Relaxed surfaces of Zn3Ga2N4 (P63/mmc)

Miller indices refer to the conventional cell with roughly a = 3.3 Å, c = 22.5 Å. A slab's termination, or an adsorbate's site, needn't be the most stable one. Unless it was free, the lattice is the bulk crystal's, which may come from another functional.

A (0001) slab (4 Ga, 8 N and 6 Zn atoms), relaxed in r2SCAN with the first 10 atoms held:
18
Lattice="3.2919 0 0 -1.6459 2.8509 0 0 0 34.0638" pbc="T T F"
Zn 1.646 0.95 11.573
N 0 0 12.523
Zn 0 1.901 13.473
N 0 1.901 15.495
Ga 0 0 15.988
N 0 0 18.076
Zn 0 1.901 18.076
Ga 0 0 20.164
N 0 1.901 20.657
Zn 0 1.901 22.679
Zn 1.646 0.95 6.756
N 0 0 7.039
Ga 0 0 9.043
N 1.646 0.95 9.602
N 0 0 23.683
Zn 1.646 0.95 24.587
N 1.646 0.95 26.698
Ga 0 0 27.023

A (0001) slab (8 Ga, 16 N and 12 Zn atoms), relaxed in r2SCAN:
36
Lattice="3.2919 0 0 0 5.7017 0 0 0 36.1519" pbc="T T F"
Zn 1.646 0.069 6.433
N 0 0.224 7.002
Ga 0 0.091 8.886
Ga 1.646 2.868 9.359
N 0 3.852 9.529
N 1.646 0.978 9.574
Zn 1.646 0.927 11.565
Zn 0 3.898 11.576
N 1.646 2.899 12.492
N 0 0.037 12.564
Zn 0 1.953 13.448
Zn 1.646 4.778 13.498
N 0 1.945 15.482
N 1.646 4.792 15.51
Ga 0 0.048 15.985
Ga 1.646 2.888 15.992
N 0 0.042 18.077
Zn 0 1.943 18.087
N 1.646 2.893 18.075
Zn 1.646 4.794 18.065
Ga 0 0.037 20.16
Ga 1.646 2.899 20.167
N 0 1.941 20.642
N 1.646 4.796 20.67
Zn 0 1.927 22.654
Zn 1.646 4.804 22.703
N 1.646 2.888 23.588
N 0 0.049 23.66
Zn 1.646 1.047 24.576
Zn 0 3.778 24.587
N 1.646 1.002 26.623
N 0 3.829 26.578
Ga 0 0.017 26.793
Ga 1.646 2.941 27.266
N 1.646 3.075 29.15
Zn 0 2.92 29.719

A (10-10) slab (16 Ga, 32 N and 24 Zn atoms), relaxed in r2SCAN:
72
Lattice="3.2919 0 0 0 22.2119 0 0 0 24.3932" pbc="T T F"
Zn 0 16.659 6.85
N 0 14.084 7.124
N 0 19.234 7.124
Zn 0 12.168 7.282
Zn 0 21.149 7.282
N 1.646 16.659 7.725
N 1.646 5.553 7.767
Ga 1.646 14.529 7.905
Ga 1.646 18.788 7.905
Ga 1.646 3.646 8.046
Ga 1.646 7.46 8.046
N 1.646 11.152 8.015
N 1.646 22.166 8.015
Zn 0 0.933 8.83
N 0 3.007 8.775
N 0 8.099 8.775
Zn 0 10.173 8.83
Zn 0 5.553 8.853
Zn 1.646 16.659 9.677
Zn 1.646 12.093 9.855
N 1.646 14.103 9.925
N 1.646 19.215 9.925
Zn 1.646 21.225 9.855
N 0 16.659 10.699
N 0 0.043 10.789
Ga 0 3.465 10.786
N 0 5.553 10.76
Ga 0 7.641 10.786
N 0 11.063 10.789
Ga 0 14.585 10.781
Ga 0 18.733 10.781
Zn 1.646 0.942 11.718
N 1.646 2.986 11.658
N 1.646 8.12 11.658
Zn 1.646 10.164 11.718
Zn 1.646 5.553 11.782
Zn 0 16.659 12.611
Zn 0 12.048 12.675
N 0 14.092 12.736
N 0 19.226 12.736
Zn 0 21.27 12.675
Ga 1.646 3.479 13.612
Ga 1.646 7.627 13.612
N 1.646 11.149 13.604
Ga 1.646 14.571 13.607
N 1.646 16.659 13.633
Ga 1.646 18.747 13.607
N 1.646 22.169 13.604
N 1.646 5.553 13.695
Zn 0 0.987 14.538
N 0 2.997 14.468
N 0 8.109 14.468
Zn 0 10.119 14.538
Zn 0 5.553 14.716
Zn 1.646 16.659 15.54
Zn 1.646 12.039 15.563
N 1.646 14.113 15.618
N 1.646 19.205 15.618
Zn 1.646 21.279 15.563
Ga 0 14.752 16.348
Ga 0 18.566 16.348
N 0 0.046 16.378
N 0 11.06 16.378
Ga 0 3.423 16.489
Ga 0 7.683 16.489
N 0 16.659 16.626
N 0 5.553 16.668
Zn 1.646 1.063 17.111
Zn 1.646 10.043 17.111
N 1.646 2.978 17.269
N 1.646 8.128 17.269
Zn 1.646 5.553 17.543

A (10-12) slab (16 Ga, 32 N and 24 Zn atoms), relaxed in r2SCAN with the first 31 atoms held:
72
Lattice="3.2919 0 0 0 22.9321 0 0 0 26.8852" pbc="T T F"
N 1.646 4.67 11.112
N 0 16.136 11.112
Zn 1.646 20.83 11.336
N 0 1.934 11.391
Ga 1.646 6.692 11.631
Ga 0 18.158 11.631
Zn 0 11.205 11.808
Zn 0 4.433 12.032
N 0 13.163 12.311
N 1.646 10.048 12.493
N 0 21.514 12.493
N 0 6.933 12.674
Zn 0 15.663 12.953
Zn 0 8.892 13.177
Ga 0 1.938 13.354
Ga 1.646 13.404 13.354
N 0 18.163 13.595
Zn 1.646 22.198 13.649
N 0 3.961 13.873
N 1.646 15.427 13.873
Zn 0 20.122 14.097
N 1.646 1.225 14.152
Ga 0 5.983 14.393
Ga 1.646 17.449 14.393
Zn 1.646 10.496 14.57
Zn 1.646 3.725 14.794
N 1.646 12.454 15.073
N 0 9.34 15.254
N 1.646 20.806 15.254
N 1.646 6.225 15.436
Zn 1.646 14.954 15.714
Zn 1.646 0.156 6.387
N 0 0.347 7.048
N 0 5.571 8.095
Ga 0 1.939 8.161
Zn 1.646 4.742 8.453
N 1.646 2.635 8.687
Zn 0 22.065 8.794
Ga 0 7.038 9.142
Zn 1.646 12.002 9.32
N 1.646 13.945 9.644
N 0 10.889 9.798
N 1.646 22.181 9.811
N 1.646 7.685 9.954
Zn 1.646 16.1 10.159
Zn 1.646 9.629 10.287
Ga 0 14.034 10.571
Ga 1.646 2.769 10.674
Zn 0 0.023 11.094
N 1.646 18.889 11.11
Zn 1.646 8.169 15.892
Ga 0 12.679 16.076
Ga 1.646 1.312 16.229
Zn 0 21.784 16.211
N 1.646 17.47 16.506
Zn 1.646 19.369 16.464
N 0 14.718 16.693
N 0 0.583 16.807
N 1.646 3.243 16.765
Ga 1.646 5.392 17.173
Ga 0 16.712 17.287
Zn 0 9.709 17.36
Zn 0 3.384 17.716
N 0 11.698 17.848
N 1.646 8.546 17.957
N 0 5.495 18.116
Zn 0 7.423 18.449
Zn 0 14.205 18.555
Ga 1.646 12.116 18.747
N 0 16.474 19.244
N 1.646 13.819 19.581
Ga 1.646 15.759 19.814

A (11-20) slab (28 Ga, 56 N and 42 Zn atoms), relaxed in r2SCAN:
126
Lattice="5.7017 0 0 0 22.2119 0 0 0 23.8157" pbc="T T F"
Zn 1.936 5.553 6.771
N 5.669 5.553 6.78
N 0.033 16.659 6.78
Zn 3.766 16.659 6.771
N 1.816 3.027 7
N 1.816 8.079 7
N 3.886 14.133 7
N 3.886 19.185 7
Zn 1.599 1.069 7.128
Zn 1.599 10.037 7.128
Zn 4.102 12.175 7.128
Zn 4.102 21.143 7.128
N 0 0 7.159
Ga 0.088 3.661 7.201
Ga 0.088 7.445 7.201
N 0 11.106 7.159
Ga 5.613 14.767 7.201
Ga 5.613 18.551 7.201
N 2.851 0 8.547
N 2.816 5.553 8.48
N 2.851 11.106 8.547
N 2.886 16.659 8.48
Zn 4.727 1 8.596
N 4.674 3.033 8.64
Ga 2.774 3.463 8.59
Zn 4.71 5.553 8.595
Ga 2.774 7.643 8.59
N 4.674 8.073 8.64
Zn 4.727 10.106 8.596
Zn 0.975 12.106 8.596
N 1.027 14.139 8.64
Ga 2.928 14.569 8.59
Zn 0.991 16.659 8.595
Ga 2.928 18.748 8.59
N 1.027 19.179 8.64
Zn 0.975 21.212 8.596
Zn 1.878 0.93 10.25
Zn 1.913 5.553 10.21
N 5.693 5.553 10.237
Zn 1.878 10.175 10.25
Zn 3.823 12.036 10.25
N 0.009 16.659 10.237
Zn 3.788 16.659 10.21
Zn 3.823 21.281 10.25
N 0 0 10.295
N 1.862 2.977 10.274
Ga 5.673 3.464 10.29
Ga 5.673 7.642 10.29
N 1.862 8.129 10.274
N 0 11.106 10.295
N 3.839 14.083 10.274
Ga 0.029 14.57 10.29
Ga 0.029 18.748 10.29
N 3.839 19.235 10.274
N 2.851 0 11.908
Zn 4.757 0.947 11.908
N 4.707 2.981 11.908
Ga 2.808 3.456 11.908
N 2.823 5.553 11.908
Zn 4.738 5.553 11.908
Ga 2.808 7.65 11.908
N 4.707 8.125 11.908
Zn 4.757 10.159 11.908
N 2.851 11.106 11.908
Zn 0.945 12.053 11.908
N 0.995 14.087 11.908
Ga 2.893 14.562 11.908
Zn 0.964 16.659 11.908
N 2.879 16.659 11.908
Ga 2.893 18.756 11.908
N 0.995 19.231 11.908
Zn 0.945 21.265 11.908
N 0 0 13.521
N 1.862 2.977 13.541
Ga 5.673 3.464 13.526
Ga 5.673 7.642 13.526
N 1.862 8.129 13.541
N 0 11.106 13.521
N 3.839 14.083 13.541
Ga 0.029 14.57 13.526
Ga 0.029 18.748 13.526
N 3.839 19.235 13.541
Zn 1.878 0.93 13.566
Zn 1.913 5.553 13.606
N 5.693 5.553 13.578
Zn 1.878 10.175 13.566
Zn 3.823 12.036 13.566
N 0.009 16.659 13.578
Zn 3.788 16.659 13.606
Zn 3.823 21.281 13.566
Zn 4.727 1 15.22
N 4.674 3.033 15.176
Ga 2.774 3.463 15.226
Zn 4.71 5.553 15.22
Ga 2.774 7.643 15.226
N 4.674 8.073 15.176
Zn 4.727 10.106 15.22
Zn 0.975 12.106 15.22
N 1.027 14.139 15.176
Ga 2.928 14.569 15.226
Zn 0.991 16.659 15.22
Ga 2.928 18.748 15.226
N 1.027 19.179 15.176
Zn 0.975 21.212 15.22
N 2.851 0 15.268
N 2.816 5.553 15.335
N 2.851 11.106 15.268
N 2.886 16.659 15.335
Ga 0.088 3.661 16.614
Ga 0.088 7.445 16.614
Ga 5.613 14.767 16.614
Ga 5.613 18.551 16.614
N 0 0 16.656
Zn 1.599 1.069 16.688
Zn 1.599 10.037 16.688
N 0 11.106 16.656
Zn 4.102 12.175 16.688
Zn 4.102 21.143 16.688
N 1.816 3.027 16.816
N 1.816 8.079 16.816
N 3.886 14.133 16.816
N 3.886 19.185 16.816
Zn 1.936 5.553 17.045
N 5.669 5.553 17.035
N 0.033 16.659 17.035
Zn 3.766 16.659 17.045

A (0001) slab (16 Ga, 32 N and 24 Zn atoms), relaxed in r2SCAN with the first 40 atoms held:
72
Lattice="5.7017 0 0 0 6.5838 0 0 0 34.0638" pbc="T T F"
Zn 1.901 0 11.573
Zn 4.751 1.646 11.573
Zn 1.901 3.292 11.573
Zn 4.751 4.938 11.573
N 0 0 12.523
N 2.851 1.646 12.523
N 0 3.292 12.523
N 2.851 4.938 12.523
Zn 3.801 0 13.473
Zn 0.95 1.646 13.473
Zn 3.801 3.292 13.473
Zn 0.95 4.938 13.473
N 3.801 0 15.495
N 0.95 1.646 15.495
N 3.801 3.292 15.495
N 0.95 4.938 15.495
Ga 0 0 15.988
Ga 2.851 1.646 15.988
Ga 0 3.292 15.988
Ga 2.851 4.938 15.988
N 0 0 18.076
Zn 3.801 0 18.076
Zn 0.95 1.646 18.076
N 2.851 1.646 18.076
N 0 3.292 18.076
Zn 3.801 3.292 18.076
Zn 0.95 4.938 18.076
N 2.851 4.938 18.076
Ga 0 0 20.164
Ga 2.851 1.646 20.164
Ga 0 3.292 20.164
Ga 2.851 4.938 20.164
N 3.801 0 20.657
N 0.95 1.646 20.657
N 3.801 3.292 20.657
N 0.95 4.938 20.657
Zn 3.801 0 22.679
Zn 0.95 1.646 22.679
Zn 3.801 3.292 22.679
Zn 0.95 4.938 22.679
Zn 1.901 0 6.755
Zn 4.752 1.646 6.755
Zn 1.901 3.292 6.755
Zn 4.752 4.938 6.755
N 0 0 7.038
N 2.851 1.646 7.038
N 0 3.292 7.038
N 2.851 4.938 7.038
Ga 0 0 9.042
Ga 2.851 1.646 9.042
Ga 0 3.292 9.042
Ga 2.851 4.938 9.042
N 1.901 0 9.601
N 4.752 1.646 9.601
N 1.901 3.292 9.601
N 4.752 4.938 9.601
N 5.7 0 23.613
N 2.853 1.639 23.674
N 0.001 3.292 23.673
N 2.853 4.945 23.674
Zn 1.909 3.292 24.537
Zn 1.833 0 24.604
Zn 4.781 1.59 24.605
Zn 4.781 4.994 24.605
N 1.91 0 26.643
N 4.754 1.648 26.648
N 4.754 4.936 26.648
N 1.885 3.292 26.664
Ga 2.869 1.628 26.794
Ga 5.665 3.292 26.799
Ga 2.869 4.955 26.794
Ga 0.007 0 27.638

A (0001) slab (16 Ga, 32 N and 24 Zn atoms), relaxed in r2SCAN:
72
Lattice="5.7017 0 0 0 6.5838 0 0 0 36.1519" pbc="T T F"
Zn 3.04 0.016 6.487
Zn 3.039 3.298 6.487
N 2.535 1.657 6.976
N 3.51 4.949 6.989
Ga 2.996 4.949 8.843
Ga 2.862 1.657 8.868
Ga 0.01 0.01 9.324
Ga 0.01 3.303 9.324
N 3.819 0.033 9.543
N 3.819 3.281 9.543
N 1.016 4.949 9.454
N 0.97 1.657 9.561
Zn 3.773 0.02 11.537
Zn 3.773 3.292 11.537
Zn 1.05 4.948 11.526
Zn 1.029 1.656 11.58
N 0.04 -0.001 12.467
N 2.882 1.656 12.55
N 0.04 3.312 12.467
N 2.881 4.948 12.523
Zn 4.791 1.656 13.428
Zn 4.801 4.948 13.42
Zn 1.922 0 13.471
Zn 1.922 3.312 13.471
N 1.933 0.008 15.483
N 4.789 1.655 15.457
N 1.933 3.303 15.483
N 4.787 4.948 15.455
Ga 0.029 0.009 15.966
Ga 2.89 1.656 15.956
Ga 0.029 3.303 15.965
Ga 2.892 4.948 15.962
N 0.034 0.01 18.049
Zn 1.935 0.01 18.039
N 2.885 1.656 18.049
N 0.034 3.302 18.047
Zn 1.935 3.301 18.037
Zn 4.786 1.655 18.059
N 2.885 4.948 18.051
Zn 4.786 4.948 18.061
Ga 0.039 0.01 20.142
Ga 2.88 1.657 20.132
Ga 0.041 3.301 20.136
Ga 2.88 4.946 20.133
N 1.938 0.01 20.641
N 4.784 1.657 20.615
N 1.936 3.301 20.643
N 4.784 4.946 20.615
Zn 4.773 1.666 22.626
Zn 4.773 4.937 22.626
Zn 1.94 0.009 22.67
Zn 1.95 3.301 22.678
N 0.031 0.009 23.548
N 2.891 1.666 23.631
N 0.03 3.301 23.575
N 2.891 4.937 23.631
Zn 3.879 0.009 24.518
Zn 0.922 1.645 24.561
Zn 3.901 3.301 24.572
Zn 0.922 4.957 24.561
N 3.821 0.009 26.537
N 0.968 1.633 26.555
N 3.867 3.301 26.643
N 0.968 4.969 26.555
Ga 2.861 1.655 26.774
Ga 2.861 4.946 26.774
Ga 0.011 0.009 27.23
Ga 0.146 3.301 27.255
N 5.386 0.009 29.122
N 0.659 3.3 29.109
Zn 0.19 1.65 29.611
Zn 0.188 4.951 29.611
